Relaxed structures from a DFT study of RuO4 adsorbed on TiN(111), with a full layer of O in the places of the next N, and H on one O in three

They can include metastable forms and reference structures, such as a clean host or a free molecule. Learned potentials proposed many of the starting structures, and made any amorphous part.

A slab (H4N36O28RuTi48), relaxed in r2SCAN+rVV10 with the first 48 atoms held:
117
Lattice="10.3475 0 0 -5.1737 8.9612 0 0 0 27" pbc="T T F"
O 1.725 0 5
O 6.898 0 5
O -0.862 1.494 5
O 4.311 1.494 5
O 1.725 2.987 5
O 6.898 2.987 5
O -0.862 4.481 5
O 4.311 4.481 5
O -3.449 5.974 5
O 1.725 5.974 5
O -0.862 7.468 5
O 4.311 7.468 5
Ti 3.449 0 5.95
Ti 8.623 0 5.95
Ti 0.862 1.494 5.95
Ti 6.036 1.494 5.95
Ti -1.725 2.987 5.95
Ti 3.449 2.987 5.95
Ti 0.862 4.481 5.95
Ti 6.036 4.481 5.95
Ti -1.725 5.974 5.95
Ti 3.449 5.974 5.95
Ti -4.311 7.468 5.95
Ti 0.862 7.468 5.95
N 0 0 7.17
N 5.174 0 7.17
N 2.587 1.494 7.17
N 7.761 1.494 7.17
N 0 2.987 7.17
N 5.174 2.987 7.17
N -2.587 4.481 7.17
N 2.587 4.481 7.17
N 0 5.974 7.17
N 5.174 5.974 7.17
N -2.587 7.468 7.17
N 2.587 7.468 7.17
Ti 1.725 0 8.389
Ti 6.898 0 8.389
Ti -0.862 1.494 8.389
Ti 4.311 1.494 8.389
Ti 1.725 2.987 8.389
Ti 6.898 2.987 8.389
Ti -0.862 4.481 8.389
Ti 4.311 4.481 8.389
Ti -3.449 5.974 8.389
Ti 1.725 5.974 8.389
Ti -0.862 7.468 8.389
Ti 4.311 7.468 8.389
N 8.613 0 9.613
N 0.875 1.484 9.6
N 6.045 1.503 9.607
N -1.708 3.012 9.606
N 3.469 2.97 9.603
N 0.859 4.484 9.618
N 6.038 4.479 9.617
N -1.718 5.983 9.623
N 3.422 5.981 9.599
N 0.858 7.46 9.622
N 6.031 7.465 9.601
N -1.72 8.953 9.606
Ti 5.229 0.004 10.84
Ti 2.607 1.475 10.84
Ti 7.794 1.555 10.802
Ti 0.038 2.96 10.811
Ti 2.598 4.443 10.787
Ti 5.115 5.975 10.781
Ti 5.17 8.949 10.814
Ti 5.199 2.979 10.87
Ti -2.544 4.524 10.886
Ti -0.043 6.041 10.935
Ti -2.62 7.422 10.861
Ti 2.537 7.461 10.896
N 6.944 0.04 12.03
N -0.826 4.441 12.036
N 1.736 5.948 12.039
N 6.838 5.98 12.022
N -0.91 7.531 11.959
N 4.297 7.46 12.045
N -0.845 1.506 12.06
N 4.329 1.479 12.072
N 1.714 2.979 12.066
N 6.898 2.995 12.067
N 4.306 4.465 12.059
N -3.432 8.938 12.059
Ti 8.629 0.067 13.21
Ti 6.099 1.39 13.226
Ti 8.564 3.036 13.228
Ti 0.887 4.554 13.166
Ti 6.099 4.58 13.216
Ti 3.452 5.9 13.211
Ti 5.978 7.429 13.211
Ti -1.607 8.901 13.17
Ti 0.915 1.394 13.277
Ti 3.358 2.961 13.277
O 2.591 1.451 14.234
O 7.783 1.496 14.234
O 2.591 4.467 14.229
O 5.149 5.979 14.24
O 5.173 8.94 14.238
O 5.173 2.985 14.343
O 5.207 0.06 14.374
O 0.005 2.985 14.372
O 7.702 4.469 14.372
O 0.084 5.888 14.451
O -2.67 7.444 14.466
O 2.668 7.484 14.51
H -0.001 3.023 15.339
H 5.194 2.991 15.307
Ti -1.589 5.729 15.296
H 3.219 7.425 15.307
Ti 0.698 7.494 15.259
H -2.806 7.998 15.252
O -0.958 7.303 16.297
O -1.132 4.897 16.787
O 1.363 7.173 16.884
Ru -0.111 6.255 17.786
O -0.082 6.157 19.422

A slab (H4N36O28RuTi48), relaxed in r2SCAN+rVV10 with the first 48 atoms held:
117
Lattice="10.3475 0 0 -5.1737 8.9612 0 0 0 27" pbc="T T F"
O 1.725 0 5
O 6.898 0 5
O -0.862 1.494 5
O 4.311 1.494 5
O 1.725 2.987 5
O 6.898 2.987 5
O -0.862 4.481 5
O 4.311 4.481 5
O -3.449 5.974 5
O 1.725 5.974 5
O -0.862 7.468 5
O 4.311 7.468 5
Ti 3.449 0 5.95
Ti 8.623 0 5.95
Ti 0.862 1.494 5.95
Ti 6.036 1.494 5.95
Ti -1.725 2.987 5.95
Ti 3.449 2.987 5.95
Ti 0.862 4.481 5.95
Ti 6.036 4.481 5.95
Ti -1.725 5.974 5.95
Ti 3.449 5.974 5.95
Ti -4.311 7.468 5.95
Ti 0.862 7.468 5.95
N 0 0 7.17
N 5.174 0 7.17
N 2.587 1.494 7.17
N 7.761 1.494 7.17
N 0 2.987 7.17
N 5.174 2.987 7.17
N -2.587 4.481 7.17
N 2.587 4.481 7.17
N 0 5.974 7.17
N 5.174 5.974 7.17
N -2.587 7.468 7.17
N 2.587 7.468 7.17
Ti 1.725 0 8.389
Ti 6.898 0 8.389
Ti -0.862 1.494 8.389
Ti 4.311 1.494 8.389
Ti 1.725 2.987 8.389
Ti 6.898 2.987 8.389
Ti -0.862 4.481 8.389
Ti 4.311 4.481 8.389
Ti -3.449 5.974 8.389
Ti 1.725 5.974 8.389
Ti -0.862 7.468 8.389
Ti 4.311 7.468 8.389
N 0.864 1.487 9.618
N 6.035 1.502 9.618
N -1.709 2.971 9.603
N 3.465 3.005 9.602
N 0.862 4.475 9.617
N 6.036 4.487 9.617
N -1.73 5.979 9.613
N 3.451 5.983 9.618
N -4.306 7.468 9.611
N 0.846 7.468 9.598
N -1.733 8.957 9.611
N 3.452 8.954 9.616
Ti 5.161 -0.001 10.827
Ti 2.617 1.533 10.789
Ti 7.777 1.48 10.84
Ti -2.556 4.44 10.791
Ti 2.606 4.494 10.838
Ti -0.012 5.974 10.83
Ti 2.529 7.473 10.815
Ti 0.009 2.965 10.856
Ti 5.182 3.018 10.859
Ti 5.191 6.022 10.882
Ti -2.63 7.471 10.894
Ti 5.192 8.916 10.876
N 1.754 0.031 12.027
N -3.419 5.942 12.026
N 4.249 7.469 12.021
N -0.853 1.5 12.067
N 4.309 1.502 12.065
N 1.715 2.987 12.069
N 6.889 2.99 12.07
N -0.863 4.473 12.068
N 4.324 4.476 12.069
N 1.726 5.99 12.065
N -0.871 7.468 12.056
N 1.727 8.946 12.066
Ti 3.424 0.035 13.226
Ti 8.695 0.021 13.213
Ti 0.904 1.382 13.216
Ti 6.077 4.599 13.223
Ti -1.747 5.947 13.222
Ti 3.521 5.958 13.209
Ti 6.075 1.412 13.26
Ti 3.354 2.985 13.272
Ti 8.529 2.999 13.272
Ti 0.895 4.572 13.267
Ti 0.785 7.477 13.273
O 7.757 1.486 14.232
O 2.582 4.484 14.233
O -0.019 5.975 14.248
O -0.021 8.958 14.247
O 2.589 1.488 14.251
O -2.587 4.487 14.252
O -0.001 0.05 14.354
O 0 2.988 14.361
O 5.173 2.984 14.361
O 5.173 5.928 14.356
O 2.589 7.467 14.372
O -2.557 7.466 14.459
H 0.015 2.962 15.326
H 5.184 2.991 15.325
H -2.111 7.471 15.322
H 2.743 7.466 15.339
Ti 5.64 7.474 15.33
O 4.224 7.47 16.487
O -3.658 7.518 16.821
Ru 5.263 7.575 18.113
O -0.031 0.144 18.804
O 5.175 6.138 18.983

A slab (H4N36O28RuTi48), relaxed in r2SCAN+rVV10 with the first 48 atoms held:
117
Lattice="10.3475 0 0 -5.1737 8.9612 0 0 0 27" pbc="T T F"
O 1.725 0 5
O 6.898 0 5
O -0.862 1.494 5
O 4.311 1.494 5
O 1.725 2.987 5
O 6.898 2.987 5
O -0.862 4.481 5
O 4.311 4.481 5
O -3.449 5.974 5
O 1.725 5.974 5
O -0.862 7.468 5
O 4.311 7.468 5
Ti 3.449 0 5.95
Ti 8.623 0 5.95
Ti 0.862 1.494 5.95
Ti 6.036 1.494 5.95
Ti -1.725 2.987 5.95
Ti 3.449 2.987 5.95
Ti 0.862 4.481 5.95
Ti 6.036 4.481 5.95
Ti -1.725 5.974 5.95
Ti 3.449 5.974 5.95
Ti -4.311 7.468 5.95
Ti 0.862 7.468 5.95
N 0 0 7.17
N 5.174 0 7.17
N 2.587 1.494 7.17
N 7.761 1.494 7.17
N 0 2.987 7.17
N 5.174 2.987 7.17
N -2.587 4.481 7.17
N 2.587 4.481 7.17
N 0 5.974 7.17
N 5.174 5.974 7.17
N -2.587 7.468 7.17
N 2.587 7.468 7.17
Ti 1.725 0 8.389
Ti 6.898 0 8.389
Ti -0.862 1.494 8.389
Ti 4.311 1.494 8.389
Ti 1.725 2.987 8.389
Ti 6.898 2.987 8.389
Ti -0.862 4.481 8.389
Ti 4.311 4.481 8.389
Ti -3.449 5.974 8.389
Ti 1.725 5.974 8.389
Ti -0.862 7.468 8.389
Ti 4.311 7.468 8.389
N 0.876 1.484 9.601
N 6.043 1.504 9.607
N -1.706 3.01 9.607
N 3.466 2.973 9.605
N 0.859 4.485 9.624
N 6.04 4.481 9.616
N -1.718 5.978 9.622
N 3.424 5.981 9.601
N 0.856 7.459 9.621
N 6.031 7.464 9.597
N -1.723 8.956 9.603
N 3.442 8.959 9.613
Ti 5.224 0.002 10.835
Ti 2.611 1.478 10.84
Ti 7.793 1.546 10.802
Ti 0.037 2.959 10.818
Ti 2.6 4.45 10.803
Ti 5.119 5.974 10.787
Ti 5.174 8.942 10.816
Ti 5.2 2.989 10.865
Ti -2.538 4.512 10.886
Ti -0.042 6.035 10.937
Ti -2.618 7.422 10.852
Ti 2.528 7.458 10.888
N -0.91 7.541 11.936
N 6.944 0.023 12.03
N 6.839 5.968 12.015
N 4.315 7.455 12.046
N -0.841 1.508 12.054
N 4.323 1.477 12.069
N 1.709 2.994 12.074
N 6.899 2.98 12.062
N -0.833 4.448 12.055
N 4.312 4.456 12.059
N 1.736 5.966 12.063
N -3.432 8.938 12.05
Ti 8.656 0.075 13.184
Ti 6.091 1.382 13.206
Ti 8.556 3.014 13.231
Ti 0.874 4.581 13.189
Ti 6.081 4.56 13.205
Ti 3.494 5.891 13.202
Ti -1.654 8.865 13.198
Ti 0.921 1.397 13.267
Ti 3.354 2.965 13.282
Ti -4.278 7.44 13.259
O 2.588 1.474 14.224
O 7.775 1.467 14.233
O 2.59 4.482 14.238
O 5.174 8.941 14.23
O 5.166 2.958 14.344
O 5.181 5.98 14.251
O -2.605 7.481 14.342
O 0.019 8.94 14.329
O 0.005 2.978 14.37
O 7.688 4.383 14.415
O 0.019 5.939 14.495
O 2.814 7.473 14.601
Ti -1.828 5.929 14.998
Ti 0.901 7.505 15.067
H 0.032 2.941 15.333
H 5.188 2.934 15.308
H 3.479 7.472 15.307
O -1.746 6.099 16.721
O 0.651 7.497 16.75
H -2.509 8.953 16.801
O 3.608 0.042 17.005
Ru -0.967 7.438 17.916
O -0.983 7.278 19.55

A slab (H4N36O28RuTi48), relaxed in rev-vdW-DF2 with the first 48 atoms held:
117
Lattice="10.362 0 0 -5.181 8.9737 0 0 0 27.0378" pbc="T T F"
O 1.727 0 5.007
O 6.908 0 5.007
O -0.863 1.496 5.007
O 4.317 1.496 5.007
O 1.727 2.991 5.007
O 6.908 2.991 5.007
O -0.863 4.487 5.007
O 4.317 4.487 5.007
O -3.454 5.982 5.007
O 1.727 5.982 5.007
O -0.863 7.479 5.007
O 4.317 7.479 5.007
Ti 3.454 0 5.958
Ti 8.635 0 5.958
Ti 0.863 1.496 5.958
Ti 6.045 1.496 5.958
Ti -1.727 2.991 5.958
Ti 3.454 2.991 5.958
Ti 0.863 4.487 5.958
Ti 6.045 4.487 5.958
Ti -1.727 5.982 5.958
Ti 3.454 5.982 5.958
Ti -4.317 7.479 5.958
Ti 0.863 7.479 5.958
N 0 0 7.18
N 5.181 0 7.18
N 2.591 1.496 7.18
N 7.772 1.496 7.18
N 0 2.991 7.18
N 5.181 2.991 7.18
N -2.591 4.487 7.18
N 2.591 4.487 7.18
N 0 5.982 7.18
N 5.181 5.982 7.18
N -2.591 7.479 7.18
N 2.591 7.479 7.18
Ti 1.727 0 8.401
Ti 6.908 0 8.401
Ti -0.863 1.496 8.401
Ti 4.317 1.496 8.401
Ti 1.727 2.991 8.401
Ti 6.908 2.991 8.401
Ti -0.863 4.487 8.401
Ti 4.317 4.487 8.401
Ti -3.454 5.982 8.401
Ti 1.727 5.982 8.401
Ti -0.863 7.479 8.401
Ti 4.317 7.479 8.401
N 8.626 0 9.626
N 0.876 1.486 9.613
N 6.054 1.506 9.62
N -1.711 3.017 9.62
N 3.473 2.975 9.616
N 0.86 4.491 9.632
N 6.046 4.485 9.631
N -1.721 5.991 9.635
N 3.427 5.989 9.612
N 0.86 7.472 9.634
N 6.039 7.476 9.614
N -1.722 8.966 9.621
Ti 7.804 1.554 10.816
Ti 0.035 2.965 10.827
Ti 2.602 4.452 10.804
Ti 5.125 5.983 10.797
Ti 5.178 8.964 10.831
Ti 5.235 0.006 10.852
Ti 2.609 1.48 10.853
Ti 5.204 2.984 10.883
Ti -2.55 4.527 10.897
Ti -0.042 6.047 10.942
Ti -2.624 7.435 10.872
Ti 2.545 7.472 10.908
N 6.951 0.036 12.048
N 6.853 5.988 12.04
N -0.907 7.538 11.978
N -0.847 1.509 12.075
N 4.334 1.48 12.086
N 1.716 2.984 12.08
N 6.907 2.998 12.082
N -0.83 4.454 12.053
N 4.313 4.472 12.074
N 1.736 5.961 12.057
N 4.303 7.471 12.059
N -3.435 8.951 12.073
Ti 8.642 0.068 13.227
Ti 6.109 1.395 13.243
Ti 8.578 3.039 13.243
Ti 0.888 4.558 13.183
Ti 6.103 4.586 13.235
Ti 3.455 5.908 13.227
Ti 5.987 7.439 13.227
Ti -1.611 8.911 13.185
Ti 0.916 1.397 13.294
Ti 3.364 2.965 13.293
O 2.594 1.456 14.261
O 7.792 1.498 14.26
O 2.594 4.474 14.254
O 5.157 5.987 14.266
O 5.181 8.954 14.265
O 5.212 0.06 14.395
O 0.005 2.989 14.397
O 5.179 2.989 14.37
O 7.715 4.474 14.394
O 0.082 5.898 14.48
O -2.672 7.46 14.49
O 2.675 7.494 14.543
H 5.198 2.99 15.344
Ti -1.59 5.732 15.337
H 3.245 7.439 15.34
Ti 0.7 7.507 15.293
H -2.814 8.02 15.284
H -0.004 3.03 15.373
O -0.968 7.313 16.345
O -1.115 4.89 16.832
O 1.351 7.207 16.941
Ru -0.112 6.261 17.837
O -0.063 6.135 19.483

A slab (H4N36O28RuTi48), relaxed in vdW-DF2 with the first 48 atoms held:
117
Lattice="10.6041 0 0 -5.3021 9.1834 0 0 0 27.6696" pbc="T T F"
O 1.768 0 5.124
O 7.069 0 5.124
O -0.883 1.531 5.124
O 4.418 1.531 5.124
O 1.768 3.061 5.124
O 7.069 3.061 5.124
O -0.883 4.592 5.124
O 4.418 4.592 5.124
O -3.535 6.122 5.124
O 1.768 6.122 5.124
O -0.883 7.653 5.124
O 4.418 7.653 5.124
Ti 3.534 0 6.098
Ti 8.837 0 6.098
Ti 0.883 1.531 6.098
Ti 6.186 1.531 6.098
Ti -1.768 3.061 6.098
Ti 3.534 3.061 6.098
Ti 0.883 4.592 6.098
Ti 6.186 4.592 6.098
Ti -1.768 6.122 6.098
Ti 3.534 6.122 6.098
Ti -4.418 7.653 6.098
Ti 0.883 7.653 6.098
N 0 0 7.348
N 5.302 0 7.348
N 2.651 1.531 7.348
N 7.953 1.531 7.348
N 0 3.061 7.348
N 5.302 3.061 7.348
N -2.651 4.592 7.348
N 2.651 4.592 7.348
N 0 6.122 7.348
N 5.302 6.122 7.348
N -2.651 7.653 7.348
N 2.651 7.653 7.348
Ti 1.768 0 8.597
Ti 7.069 0 8.597
Ti -0.883 1.531 8.597
Ti 4.418 1.531 8.597
Ti 1.768 3.061 8.597
Ti 7.069 3.061 8.597
Ti -0.883 4.592 8.597
Ti 4.418 4.592 8.597
Ti -3.535 6.122 8.597
Ti 1.768 6.122 8.597
Ti -0.883 7.653 8.597
Ti 4.418 7.653 8.597
N 8.827 0.001 9.849
N 0.898 1.52 9.837
N 6.196 1.543 9.844
N 3.556 3.044 9.842
N -1.749 3.089 9.844
N 3.505 6.13 9.835
N 6.18 7.65 9.835
N -1.763 9.179 9.837
N 0.884 4.588 9.851
N 6.186 4.59 9.854
N -1.76 6.134 9.861
N 0.878 7.646 9.86
Ti 2.661 4.55 11.039
Ti 5.235 6.123 11.037
Ti 5.37 0.01 11.106
Ti 2.68 1.505 11.099
Ti 7.993 1.601 11.061
Ti 0.046 3.03 11.078
Ti 5.334 3.055 11.148
Ti -2.698 7.6 11.137
Ti 5.295 9.168 11.071
Ti -2.593 4.646 11.159
Ti -0.058 6.212 11.226
Ti 2.587 7.641 11.181
N -0.938 7.726 12.238
N 7.123 0.054 12.316
N -0.84 4.543 12.324
N 1.779 6.088 12.331
N 6.994 6.125 12.308
N 4.402 7.644 12.338
N -0.865 1.54 12.355
N 4.438 1.514 12.371
N 1.757 3.054 12.365
N 7.073 3.073 12.365
N 4.41 4.578 12.354
N -3.52 9.159 12.353
Ti 8.836 0.071 13.536
Ti 0.894 4.694 13.494
Ti 6.267 4.702 13.545
Ti 3.539 6.038 13.542
Ti 6.127 7.605 13.539
Ti -1.633 9.107 13.489
Ti 0.939 1.406 13.614
Ti 6.245 1.396 13.566
Ti 3.422 3.032 13.619
Ti 8.764 3.12 13.562
O 2.654 1.492 14.567
O 7.976 1.536 14.564
O 2.656 4.578 14.561
O 5.273 6.129 14.571
O 5.3 9.163 14.569
O 5.354 0.033 14.711
O 0.007 3.049 14.707
O 5.3 3.056 14.681
O 7.904 4.596 14.72
O 0.078 6.018 14.828
O -2.743 7.628 14.818
O 2.72 7.67 14.867
H -2.889 8.173 15.616
H 0.009 3.075 15.681
H 5.324 3.067 15.652
Ti -1.63 5.857 15.714
H 3.271 7.619 15.673
Ti 0.696 7.664 15.676
O -0.991 7.473 16.712
O -1.174 5.013 17.235
O 1.392 7.333 17.32
Ru -0.131 6.417 18.286
O -0.07 6.285 19.954
